Relaxed structures from a DFT study of interstitial H near the interface of Al2O3 on GaN(0001)

They can include metastable forms and reference structures, such as a clean host or a free molecule. Learned potentials proposed many of the starting structures, and made any amorphous part.

A periodic cell (Al52Ga75H5N75O79, net moment 1 μB), relaxed in r2SCAN:
286
Lattice="11.4785 0 0 -0.4415 11.47 0 -0.3313 -0.3754 23.6772" pbc="T T T"
N 7.856 5.498 0.029
N 0.795 10.097 0.027
N 8.742 2.46 0.11
N 2.53 4.003 0.07
N 10.954 4.788 0.114
N 6.541 0.174 0.232
N 0.337 1.692 0.19
N 4.747 6.266 0.169
N 1.686 7.065 0.239
N 6.964 8.556 0.151
N 3.906 9.366 0.189
N 10.045 7.836 0.283
N 9.156 10.89 0.284
Ga 5.161 1.486 0.672
Ga 2.16 2.196 0.7
Ga 7.355 3.739 0.672
Ga 4.313 4.469 0.75
Ga 2.546 10.63 0.742
Ga 10.476 3.014 0.769
Ga 1.228 5.243 0.783
Ga 9.572 6.005 0.787
Ga 6.554 6.752 0.771
Ga 3.48 7.574 0.819
Ga 0.345 8.364 0.815
Ga 5.67 9.829 0.827
Ga 10.967 11.341 0.796
Ga 8.302 0.735 0.852
Ga 8.687 9.084 0.886
N 5.187 1.444 2.663
N 2.115 2.2 2.671
N 10.504 2.981 2.722
N 7.395 3.727 2.673
N 4.312 4.49 2.712
N 1.247 5.25 2.717
N 9.588 6.011 2.728
N 6.526 6.79 2.731
N 0.362 8.359 2.743
N 2.545 10.627 2.707
N 10.954 11.383 2.739
N 8.29 0.695 2.778
N 3.433 7.564 2.756
N 8.727 9.091 2.809
N 5.65 9.857 2.763
Ga 3.436 0.938 3.342
Ga 5.642 3.215 3.333
Ga 6.51 0.187 3.367
Ga 0.354 1.705 3.359
Ga 8.729 2.489 3.37
Ga 2.555 3.973 3.356
Ga 10.946 4.764 3.382
Ga 7.831 5.498 3.357
Ga 4.759 6.275 3.358
Ga 1.663 7.044 3.389
Ga 10.068 7.798 3.386
Ga 6.959 8.569 3.406
Ga 3.869 9.358 3.371
Ga 0.799 10.124 3.398
Ga 9.181 10.885 3.398
H -0.103 6.533 4.233
N 6.517 0.183 5.317
N 3.424 0.936 5.303
N 0.349 1.689 5.318
N 8.738 2.469 5.328
N 5.644 3.224 5.295
N 2.541 3.983 5.318
N 7.849 5.516 5.312
N 4.763 6.289 5.313
N 6.962 8.59 5.35
N 3.868 9.36 5.323
N 0.785 10.105 5.344
N 9.183 10.886 5.347
N 10.938 4.729 5.361
N 1.683 7.047 5.361
N 10.048 7.821 5.361
Ga 5.186 1.448 5.95
Ga 4.316 4.499 5.927
Ga 11.391 -0.087 5.994
Ga 8.286 0.683 5.964
Ga 2.104 2.2 5.975
Ga 10.505 2.945 5.989
Ga 7.406 3.737 5.954
Ga 1.229 5.255 5.998
Ga 9.605 6.021 5.977
Ga 6.533 6.795 5.952
Ga 3.449 7.572 5.96
Ga 0.346 8.326 5.998
Ga 8.733 9.104 5.984
Ga 5.633 9.873 5.961
Ga 2.545 10.63 5.975
N 8.292 0.669 7.917
N 5.174 1.45 7.897
N 2.096 2.199 7.936
N 10.517 2.946 7.949
N 7.414 3.739 7.905
N 4.313 4.511 7.872
N 9.606 6.019 7.924
N 6.542 6.813 7.897
N 3.43 7.574 7.908
N 0.347 8.312 7.948
N 8.762 9.093 7.933
N 5.631 9.882 7.909
N 2.532 10.628 7.925
N -0.075 -0.097 7.951
N 1.218 5.258 7.966
Ga 8.735 2.45 8.548
Ga 5.634 3.233 8.507
Ga 2.573 3.976 8.546
Ga 4.77 6.298 8.492
Ga 6.975 8.616 8.52
Ga 3.863 9.365 8.544
Ga 6.51 0.203 8.558
Ga 3.423 0.931 8.585
Ga 0.35 1.666 8.633
Ga 10.904 4.745 8.582
Ga 7.841 5.527 8.563
Ga 1.679 7.055 8.579
Ga 10.064 7.788 8.589
Ga 0.791 10.084 8.617
Ga 9.193 10.882 8.583
N 5.631 3.254 10.433
N 4.781 6.321 10.415
N 6.486 0.251 10.506
N 3.399 0.926 10.54
N 8.739 2.452 10.485
N 2.601 3.975 10.507
N 7.814 5.533 10.524
N 10.069 7.753 10.543
N 6.988 8.666 10.451
N 3.853 9.376 10.484
N 9.217 10.888 10.53
N 0.346 1.635 10.629
N 10.875 4.743 10.557
N 1.698 7.03 10.562
N 0.801 10.02 10.581
Ga 1.224 5.216 11.004
Ga 10.475 2.928 11.144
Ga 7.391 3.72 11.053
Ga 4.377 4.558 11.072
Ga 6.51 6.869 11.074
Ga 3.489 7.588 11.089
Ga 8.773 9.111 11.094
Ga 5.632 9.924 11.063
Ga 8.278 0.669 11.182
Ga 5.145 1.522 11.172
Ga 2.123 2.213 11.205
Ga 2.538 10.613 11.21
Ga 9.535 6.02 11.277
Ga 0.339 8.238 11.254
Ga -0.511 11.272 11.301
H 8.307 0.611 12.716
O 1.103 5.032 12.836
O 6.583 7.386 12.837
O 4.787 1.941 12.947
O 7.316 3.371 12.877
O 4.772 4.782 12.915
O 3.881 7.511 12.89
O 9.075 8.966 12.924
O 5.337 10 12.879
O 1.835 2.457 13.044
O 10.395 3.006 13.082
O 9.034 6.134 13.135
O -0.248 10.711 13.096
O 2.558 10.84 13.094
O 0.226 7.858 13.163
Al 5.603 3.314 13.745
Al 8.142 7.675 13.664
Al 0.51 3.593 13.791
Al 5.296 8.386 13.807
Al 8.728 2.906 13.886
Al 4.027 6.069 13.918
Al 0.839 6.383 13.937
Al 4.168 10.899 13.938
Al 10.57 9.205 14.071
Al 1.133 11.144 14.307
Al 2.846 2.405 14.523
O 8.652 1.334 14.752
O -0.288 5.238 14.827
O 2.427 6.202 14.761
Al 9.341 5.739 14.914
O 6.965 8.625 14.854
O 5.533 0.474 15.012
O 4.118 3.605 14.995
O 4.25 9.424 14.973
O 5.081 6.86 15.063
O 9.649 7.628 15.103
O 0.416 0.79 15.173
O 3.043 0.751 15.221
O 6.648 2.982 15.228
O 8.976 4.02 15.185
O 0.713 9.631 15.233
O 9.442 10.249 15.219
Al 10.144 0.506 15.368
O 1.36 3.151 15.358
Al 7.022 1.179 15.592
O 7.529 5.946 15.652
Al 7.959 9.644 15.944
Al 6.501 7.321 16.126
Al 7.46 4.226 16.289
Al 4.497 0.847 16.5
Al 2.42 6.499 16.509
Al 0.625 1.98 16.633
Al -0.158 5.07 16.631
O 7.252 11.098 16.56
Al 4.342 3.969 16.724
Al 4.071 9.164 16.662
O 10.324 1.447 16.84
O 2.587 8.223 16.847
O 0.744 6.506 16.901
Al 0.977 9.106 16.89
O 9.73 5.829 16.961
Al 9.621 7.615 17.021
O 7.97 8.275 17.084
O 6.145 1.446 17.209
O 3.812 2.375 17.281
O 5.328 8.061 17.349
O 5.92 4.531 17.367
O 3.226 5.22 17.413
O 10.767 8.909 17.436
O -0.008 3.56 17.507
O 3.976 10.759 17.46
O 8.501 3.824 17.773
Al 9.555 2.462 18.027
Al 7.143 0.372 18.08
O 1.504 1.397 18.115
O 1.555 9.862 18.474
Al 9.058 5.365 18.696
O 8.49 1.193 18.761
Al 3.304 2.327 18.972
O 9.696 7.228 19.003
Al 5.07 7.683 19.064
Al 10.265 9.308 19.118
Al 1.528 -0.015 19.205
Al 5.89 4.644 19.196
O 2.135 3.681 19.349
O 5.903 10.8 19.254
O -0.634 11.025 19.311
Al 0.309 3.473 19.382
O 10.705 4.964 19.449
Al 2.925 5.326 19.373
O 4.646 6.016 19.419
O 3.744 8.818 19.423
O 8.676 10.127 19.352
Al 4.088 10.658 19.359
O 10.56 2.202 19.502
O 1.672 6.648 19.459
O 3.394 0.609 19.598
Al 1.941 8.452 19.65
Al 9.858 0.506 19.68
O 4.809 3.275 19.668
O 7.532 5.214 19.703
Al -0.196 6.671 19.814
O 6.495 8.099 19.938
Al 7.109 9.692 19.868
O 0.113 8.508 20.078
O 1.579 -0.272 21.135
O 6.73 2.087 21.343
O 0.535 3.625 21.307
O 3.042 5.14 21.3
O 3.976 10.625 21.325
O 9.321 0.632 21.413
O 3.405 2.288 21.546
O 5.801 4.775 21.528
O 2.038 8.657 21.47
Al 5.239 2.942 21.554
O 8.959 3.859 21.576
Al 7.598 5.134 21.647
O 10.782 6.322 21.554
O 7.237 9.762 21.638
Al 3.165 0.461 21.676
O 8.018 6.923 21.723
O 4.827 7.645 21.744
O 10.022 9.268 21.734
Al 0.473 9.6 21.76
Al 8.346 2.136 21.898
Al 2.234 3.644 21.86
Al 10.605 4.521 21.909
Al 6.629 8.072 21.89
Al 4.474 5.899 21.984
Al 3.663 9.007 22.012
Al 9.626 7.53 22.136
Al 8.761 10.481 22.144
H -0.016 1.297 22.846
H 6.246 -0.231 22.888
H 1.359 6.719 22.896
N 3.094 0.514 23.649
N 5.26 2.866 23.647

A periodic cell (Al52Ga75H5N75O79, net moment 1 μB), relaxed in r2SCAN:
286
Lattice="11.4785 0 0 -0.4415 11.47 0 -0.3313 -0.3754 23.6772" pbc="T T T"
N 7.827 5.475 0
N 8.735 2.46 0.099
N 2.527 3.995 0.057
N 10.966 4.751 0.066
N 6.926 8.55 0.124
N 6.534 0.169 0.223
N 0.34 1.676 0.173
N 4.754 6.254 0.16
N 1.719 7.03 0.194
N 3.895 9.357 0.177
N 9.149 10.922 0.248
N 10.04 7.826 0.399
Ga 5.153 1.481 0.666
Ga 2.16 2.189 0.691
Ga 7.333 3.718 0.668
Ga 4.308 4.457 0.743
Ga 9.546 5.875 0.716
Ga 0.459 8.377 0.731
Ga 2.556 10.638 0.739
Ga 8.286 0.746 0.846
Ga 10.48 2.985 0.755
Ga 1.225 5.223 0.776
Ga 6.549 6.742 0.766
Ga 3.499 7.562 0.816
Ga 8.592 9.172 0.814
Ga 5.644 9.834 0.826
Ga 10.966 11.336 0.785
Ga 10.059 7.788 2.626
N 5.182 1.436 2.655
N 2.108 2.197 2.662
N 10.5 2.964 2.708
N 7.389 3.724 2.667
N 4.303 4.485 2.704
N 1.22 5.26 2.721
N 9.596 5.952 2.682
N 6.533 6.783 2.723
N 3.435 7.556 2.749
N 0.401 8.333 2.687
N 2.537 10.618 2.702
N 10.949 11.362 2.727
N 8.285 0.685 2.772
N 8.695 9.109 2.753
N 5.646 9.848 2.76
Ga 3.43 0.934 3.342
Ga 5.633 3.208 3.333
Ga 6.503 0.182 3.371
Ga 0.353 1.69 3.356
Ga 8.723 2.481 3.37
Ga 2.545 3.97 3.355
Ga 10.948 4.735 3.385
Ga 7.828 5.489 3.364
Ga 4.76 6.264 3.359
Ga 1.674 7.028 3.39
Ga 6.949 8.558 3.412
Ga 3.865 9.352 3.375
Ga 0.792 10.11 3.397
Ga 9.18 10.885 3.404
H 10.064 7.837 4.573
N 6.514 0.176 5.319
N 3.42 0.931 5.301
N 0.342 1.681 5.314
N 8.735 2.466 5.327
N 5.638 3.218 5.293
N 2.533 3.981 5.315
N 10.936 4.744 5.336
N 7.848 5.511 5.313
N 4.761 6.283 5.311
N 1.657 7.039 5.337
N 3.861 9.349 5.325
N 0.778 10.093 5.341
N 9.177 10.873 5.348
N 6.965 8.584 5.351
N 10.056 7.807 5.584
Ga 4.31 4.492 5.931
Ga 11.385 -0.093 6.002
Ga 8.279 0.683 5.974
Ga 5.181 1.442 5.954
Ga 2.099 2.196 5.976
Ga 10.505 2.95 5.983
Ga 7.396 3.727 5.962
Ga 1.22 5.254 5.996
Ga 9.593 5.961 6.024
Ga 6.528 6.79 5.964
Ga 3.434 7.558 5.957
Ga 8.696 9.13 6.046
Ga 5.624 9.868 5.971
Ga 2.543 10.628 5.978
Ga 0.4 8.331 6.054
N 8.284 0.666 7.928
N 5.168 1.446 7.901
N 2.09 2.193 7.937
N 10.51 2.947 7.943
N 7.405 3.735 7.914
N 4.31 4.506 7.876
N 6.539 6.812 7.907
N 3.421 7.567 7.905
N 5.625 9.88 7.918
N 2.523 10.622 7.926
N -0.084 -0.106 7.955
N 1.209 5.256 7.965
N 9.598 6.005 7.956
N 0.352 8.308 7.985
N 8.749 9.095 7.974
Ga 5.626 3.225 8.518
Ga 2.566 3.973 8.543
Ga 4.764 6.295 8.498
Ga 6.96 8.613 8.55
Ga 3.855 9.358 8.547
Ga 6.502 0.203 8.575
Ga 3.418 0.924 8.585
Ga 0.339 1.662 8.63
Ga 8.731 2.448 8.555
Ga 10.904 4.735 8.603
Ga 7.829 5.52 8.587
Ga 1.681 7.044 8.602
Ga 10.058 7.782 8.613
Ga 0.785 10.086 8.639
Ga 9.187 10.886 8.612
N 4.777 6.32 10.42
N 6.47 0.259 10.528
N 3.392 0.914 10.542
N 8.735 2.448 10.494
N 5.622 3.244 10.451
N 2.599 3.97 10.503
N 7.804 5.528 10.546
N 6.976 8.666 10.477
N 3.847 9.373 10.487
N 0.331 1.626 10.622
N 10.873 4.736 10.574
N 1.697 7.021 10.582
N 10.06 7.749 10.561
N 0.791 10.016 10.598
N 9.208 10.888 10.555
Ga 1.224 5.206 11.014
Ga 7.386 3.711 11.062
Ga 4.371 4.558 11.073
Ga 6.502 6.866 11.095
Ga 3.488 7.588 11.099
Ga 8.765 9.109 11.113
Ga 5.619 9.929 11.079
Ga 8.267 0.669 11.201
Ga 5.116 1.524 11.196
Ga 2.108 2.203 11.172
Ga 10.472 2.921 11.156
Ga 2.53 10.602 11.217
Ga 9.531 6.013 11.291
Ga 0.334 8.23 11.265
Ga -0.516 11.27 11.322
H 8.29 0.614 12.735
O 1.114 5.01 12.845
O 7.314 3.344 12.886
O 4.807 4.8 12.91
O 6.584 7.386 12.86
O 3.9 7.526 12.899
O 9.075 8.966 12.944
O 5.326 10.019 12.892
O 4.693 1.994 12.986
O 1.836 2.418 13.005
O 10.412 2.994 13.101
O -0.251 10.71 13.12
O 2.551 10.812 13.097
O 9.034 6.13 13.153
O 0.219 7.84 13.167
Al 8.145 7.673 13.68
Al 5.617 3.335 13.759
Al 0.555 3.553 13.782
Al 5.302 8.409 13.816
Al 8.742 2.908 13.898
Al 4.059 6.077 13.911
Al 0.854 6.372 13.932
Al 4.148 10.914 13.968
Al 10.575 9.198 14.086
Al 1.141 11.102 14.326
Al 2.952 2.362 14.407
O 2.453 6.193 14.736
O 8.679 1.338 14.767
O -0.265 5.252 14.851
Al 9.363 5.74 14.922
O 6.969 8.633 14.866
O 5.572 0.488 15.001
O 4.144 3.619 14.987
O 4.269 9.439 14.99
O 5.081 6.864 15.09
O 9.632 7.631 15.118
O 3.113 0.715 15.182
O 0.47 0.754 15.225
O 6.664 2.988 15.235
O 8.971 4.036 15.188
O 0.713 9.568 15.231
O 9.457 10.267 15.238
O 1.441 3.115 15.309
Al 10.188 0.525 15.38
Al 7.05 1.187 15.594
O 7.545 5.965 15.695
Al 7.969 9.657 15.941
Al 6.503 7.337 16.141
Al 7.456 4.24 16.293
Al 4.527 0.859 16.493
Al 2.485 6.532 16.465
Al 0.689 2.035 16.617
Al -0.093 5.176 16.642
O 7.257 11.101 16.565
Al 4.326 3.972 16.715
Al 4.107 9.193 16.678
O 10.365 1.57 16.797
O 0.77 6.689 16.796
O 2.662 8.227 16.854
Al 0.962 8.94 16.865
O 9.773 5.844 16.99
Al 9.591 7.623 17.029
O 7.961 8.305 17.105
O 6.165 1.461 17.211
O 3.82 2.372 17.272
O 5.905 4.533 17.366
O 3.193 5.222 17.401
O 5.351 8.08 17.368
O 10.738 8.905 17.435
O 0.144 3.674 17.5
O 4.007 10.781 17.473
O 8.502 3.847 17.779
Al 9.517 2.463 18.016
Al 7.137 0.365 18.077
O 1.529 1.426 18.128
O 1.537 9.817 18.442
O 8.504 1.173 18.736
Al 9.063 5.375 18.712
Al 3.297 2.315 18.959
O 9.681 7.22 19.027
Al 5.068 7.68 19.069
Al 10.281 9.333 19.099
Al 1.55 -0.034 19.162
Al 5.878 4.638 19.192
O 5.921 10.791 19.261
O -0.623 11.049 19.27
Al 0.334 3.484 19.356
O 2.161 3.685 19.37
Al 2.909 5.337 19.366
O 4.629 6.014 19.403
O 1.634 6.649 19.437
O 3.748 8.821 19.43
O 8.7 10.132 19.396
Al 4.106 10.658 19.369
O 10.561 2.231 19.454
O 10.693 4.962 19.514
O 3.399 0.593 19.589
Al 1.938 8.454 19.636
Al 9.881 0.528 19.67
O 4.817 3.256 19.66
O 7.521 5.224 19.702
Al -0.226 6.692 19.858
O 6.505 8.082 19.939
Al 7.124 9.675 19.858
O 0.097 8.528 20.091
O 1.581 -0.287 21.106
O 6.73 2.073 21.329
O 0.541 3.599 21.288
O 3.024 5.155 21.298
O 3.981 10.621 21.325
O 9.338 0.651 21.396
O 3.406 2.279 21.535
Al 5.236 2.927 21.535
O 5.789 4.768 21.507
O 2.036 8.641 21.457
O 8.946 3.856 21.559
Al 7.585 5.128 21.626
O 10.778 6.339 21.602
O 7.236 9.757 21.631
Al 3.16 0.454 21.662
O 4.819 7.634 21.726
Al 0.477 9.595 21.736
Al 2.237 3.636 21.839
Al 10.607 4.507 21.846
O 8.025 6.92 21.755
O 10.018 9.245 21.785
Al 8.341 2.137 21.891
Al 6.619 8.065 21.869
Al 4.468 5.89 21.977
Al 3.659 8.999 21.999
Al 8.763 10.491 22.105
Al 9.619 7.527 22.209
H -0.011 1.283 22.829
H 6.237 -0.238 22.879
H 1.421 6.658 22.851
N 3.092 0.509 23.635
N 5.252 2.856 23.631
N 0.478 9.736 23.675

A periodic cell (Al52Ga75H5N75O79, net moment 1 μB), relaxed in r2SCAN:
286
Lattice="11.4785 0 0 -0.4415 11.47 0 -0.3313 -0.3754 23.6772" pbc="T T T"
N 7.87 5.5 0.028
N 0.798 10.096 0.02
N 8.746 2.461 0.098
N 2.534 4.005 0.066
N 10.957 4.79 0.109
N 4.762 6.263 0.148
N 6.97 8.557 0.142
N 6.547 0.178 0.218
N 0.341 1.692 0.177
N 1.693 7.067 0.242
N 3.916 9.376 0.172
N 10.049 7.837 0.282
N 9.16 10.892 0.276
Ga 5.166 1.488 0.66
Ga 2.164 2.194 0.689
Ga 7.361 3.741 0.663
Ga 4.32 4.468 0.734
Ga 2.55 10.633 0.727
Ga 8.306 0.738 0.841
Ga 10.479 3.012 0.755
Ga 1.23 5.237 0.773
Ga 9.583 6.007 0.794
Ga 6.567 6.752 0.759
Ga 3.505 7.581 0.775
Ga 0.344 8.37 0.807
Ga 5.68 9.836 0.812
Ga 10.97 11.344 0.786
Ga 8.689 9.089 0.877
N 5.191 1.446 2.652
N 2.116 2.204 2.662
N 10.509 2.977 2.711
N 7.403 3.734 2.664
N 4.314 4.491 2.7
N 1.241 5.266 2.724
N 9.624 6.021 2.75
N 6.542 6.788 2.722
N 3.478 7.575 2.722
N 2.545 10.627 2.695
N 10.957 11.379 2.731
N 8.293 0.697 2.768
N 0.367 8.338 2.751
N 8.73 9.096 2.802
N 5.658 9.862 2.751
Ga 1.725 7.059 3.246
Ga 3.44 0.941 3.331
Ga 5.649 3.216 3.323
Ga 2.559 3.972 3.346
Ga 4.781 6.265 3.336
Ga 3.88 9.374 3.348
Ga 6.514 0.193 3.359
Ga 0.358 1.702 3.351
Ga 8.731 2.489 3.363
Ga 10.949 4.747 3.375
Ga 7.85 5.499 3.354
Ga 10.063 7.812 3.379
Ga 6.961 8.571 3.395
Ga 0.801 10.124 3.389
Ga 9.183 10.891 3.393
H 0.58 6.74 4.969
N 6.514 0.176 5.31
N 3.433 0.928 5.294
N 0.347 1.703 5.313
N 8.738 2.468 5.321
N 5.65 3.222 5.287
N 2.558 3.955 5.312
N 10.955 4.754 5.343
N 7.85 5.518 5.31
N 4.735 6.282 5.296
N 1.527 7 5.289
N 10.075 7.814 5.344
N 6.956 8.583 5.34
N 3.843 9.344 5.306
N 0.783 10.14 5.34
N 9.181 10.881 5.343
Ga 5.19 1.447 5.949
Ga 4.324 4.482 5.932
Ga 6.53 6.791 5.95
Ga 11.375 -0.057 5.998
Ga 8.283 0.68 5.963
Ga 2.111 2.174 5.978
Ga 10.497 2.958 5.982
Ga 7.409 3.735 5.955
Ga 9.606 6.024 5.982
Ga 3.489 7.581 5.963
Ga 8.729 9.096 5.975
Ga 5.632 9.87 5.957
Ga 2.546 10.639 5.981
Ga 1.242 5.12 6.068
Ga 0.284 8.449 6.069
N 8.285 0.665 7.916
N 5.171 1.448 7.896
N 2.093 2.193 7.939
N 10.512 2.949 7.944
N 7.411 3.737 7.904
N 4.309 4.504 7.874
N 9.602 6.02 7.927
N 6.528 6.81 7.892
N 3.398 7.562 7.88
N 8.756 9.088 7.925
N 5.618 9.875 7.902
N 2.525 10.626 7.927
N -0.082 -0.094 7.954
N 1.215 5.243 7.993
N 0.336 8.323 7.977
Ga 8.73 2.445 8.55
Ga 5.635 3.228 8.512
Ga 4.76 6.29 8.494
Ga 6.968 8.614 8.52
Ga 3.852 9.362 8.546
Ga 6.504 0.199 8.56
Ga 3.423 0.929 8.594
Ga 0.344 1.67 8.642
Ga 2.58 3.958 8.574
Ga 10.886 4.739 8.604
Ga 7.833 5.524 8.566
Ga 1.661 7.049 8.594
Ga 10.044 7.785 8.609
Ga 0.786 10.102 8.645
Ga 9.186 10.879 8.587
N 5.629 3.252 10.438
N 4.771 6.321 10.412
N 6.982 8.664 10.45
N 6.479 0.246 10.506
N 3.397 0.921 10.548
N 8.735 2.447 10.487
N 2.601 3.968 10.524
N 7.808 5.532 10.527
N 3.845 9.368 10.482
N 9.212 10.884 10.532
N 0.342 1.633 10.637
N 10.868 4.74 10.571
N 1.689 7.025 10.568
N 10.062 7.751 10.555
N 0.797 10.021 10.597
Ga 1.219 5.209 11.015
Ga 7.39 3.717 11.058
Ga 4.377 4.556 11.081
Ga 6.504 6.869 11.074
Ga 3.481 7.583 11.098
Ga 8.765 9.11 11.102
Ga 5.626 9.92 11.064
Ga 8.272 0.664 11.185
Ga 5.143 1.52 11.179
Ga 2.119 2.205 11.219
Ga 10.469 2.922 11.155
Ga 2.536 10.61 11.22
Ga 9.527 6.017 11.29
Ga 0.332 8.237 11.268
Ga -0.519 11.272 11.313
H 8.294 0.605 12.718
O 1.105 5.029 12.847
O 6.577 7.389 12.838
O 7.316 3.372 12.882
O 4.779 4.787 12.919
O 3.874 7.506 12.898
O 9.068 8.966 12.931
O 5.33 9.995 12.879
O 4.784 1.947 12.953
O 1.831 2.452 13.056
O 10.392 3.002 13.093
O 9.022 6.134 13.146
O -0.255 10.71 13.106
O 2.555 10.841 13.102
O 0.222 7.857 13.175
Al 5.604 3.317 13.749
Al 8.133 7.676 13.668
Al 0.507 3.591 13.799
Al 5.29 8.382 13.811
Al 8.725 2.907 13.893
Al 4.023 6.064 13.927
Al 0.836 6.381 13.945
Al 4.167 10.896 13.942
Al 10.565 9.203 14.079
Al 1.13 11.148 14.31
Al 2.844 2.41 14.533
O 8.649 1.335 14.755
O -0.294 5.238 14.831
O 2.423 6.201 14.771
Al 9.336 5.741 14.921
O 6.962 8.624 14.859
O 5.531 0.473 15.013
O 4.115 3.616 14.997
O 4.247 9.422 14.976
O 5.08 6.859 15.068
O 9.65 7.629 15.109
O 0.413 0.794 15.172
O 3.039 0.756 15.229
O 6.645 2.983 15.233
O 8.975 4.02 15.193
O 0.714 9.637 15.239
O 9.44 10.248 15.226
Al 10.141 0.505 15.369
O 1.357 3.156 15.369
Al 7.019 1.178 15.594
O 7.527 5.946 15.657
Al 7.956 9.644 15.949
Al 6.499 7.32 16.13
Al 7.459 4.226 16.295
Al 4.495 0.847 16.501
Al 2.416 6.496 16.517
Al 0.622 1.976 16.634
Al -0.163 5.063 16.633
O 7.249 11.099 16.561
Al 4.346 3.972 16.727
Al 4.067 9.161 16.665
O 10.323 1.437 16.846
O 0.745 6.488 16.918
O 2.582 8.221 16.854
Al 0.979 9.117 16.894
O 9.728 5.83 16.965
Al 9.622 7.617 17.023
O 7.969 8.275 17.088
O 6.142 1.446 17.21
O 3.812 2.378 17.279
O 5.922 4.534 17.372
O 3.234 5.223 17.421
O 5.326 8.06 17.352
O 10.772 8.907 17.438
O -0.026 3.552 17.511
O 3.975 10.758 17.459
O 8.501 3.824 17.778
Al 9.563 2.466 18.027
Al 7.145 0.377 18.081
O 1.505 1.399 18.115
O 1.561 9.868 18.476
Al 9.061 5.366 18.697
O 8.491 1.197 18.761
Al 3.303 2.329 18.969
O 9.7 7.232 19.007
Al 5.073 7.683 19.066
Al 10.267 9.306 19.119
Al 1.53 -0.012 19.206
Al 5.895 4.645 19.201
O 5.905 10.801 19.25
O 2.133 3.683 19.345
O 8.678 10.129 19.346
O -0.631 11.023 19.311
Al 0.309 3.471 19.384
Al 2.928 5.326 19.37
O 4.649 6.018 19.43
O 3.749 8.82 19.425
Al 4.091 10.662 19.355
O 10.563 2.2 19.506
O 10.707 4.964 19.453
O 1.679 6.649 19.461
O 3.395 0.613 19.594
Al 1.946 8.453 19.646
Al 9.86 0.505 19.674
O 4.809 3.277 19.665
O 7.537 5.22 19.702
Al -0.19 6.672 19.812
O 6.504 8.098 19.932
Al 7.112 9.694 19.86
O 0.119 8.51 20.076
O 1.582 -0.271 21.131
O 6.735 2.084 21.33
O 0.538 3.624 21.306
O 3.045 5.139 21.296
O 3.983 10.633 21.315
O 9.324 0.631 21.407
O 3.407 2.29 21.541
Al 5.244 2.939 21.546
O 5.813 4.771 21.518
O 2.044 8.659 21.466
O 8.964 3.859 21.569
Al 7.608 5.135 21.642
O 10.792 6.325 21.555
O 7.241 9.764 21.63
Al 3.168 0.464 21.667
O 8.025 6.924 21.719
O 4.834 7.648 21.735
O 10.024 9.267 21.728
Al 0.477 9.599 21.751
Al 8.35 2.135 21.886
Al 2.238 3.644 21.855
Al 10.608 4.523 21.901
Al 6.636 8.073 21.881
Al 4.486 5.898 21.96
Al 3.672 9.013 21.994
Al 9.632 7.53 22.132
Al 8.764 10.482 22.136
H -0.012 1.295 22.833
H 6.252 -0.225 22.874
H 1.354 6.717 22.897
N 3.099 0.515 23.639
N 5.268 2.868 23.634
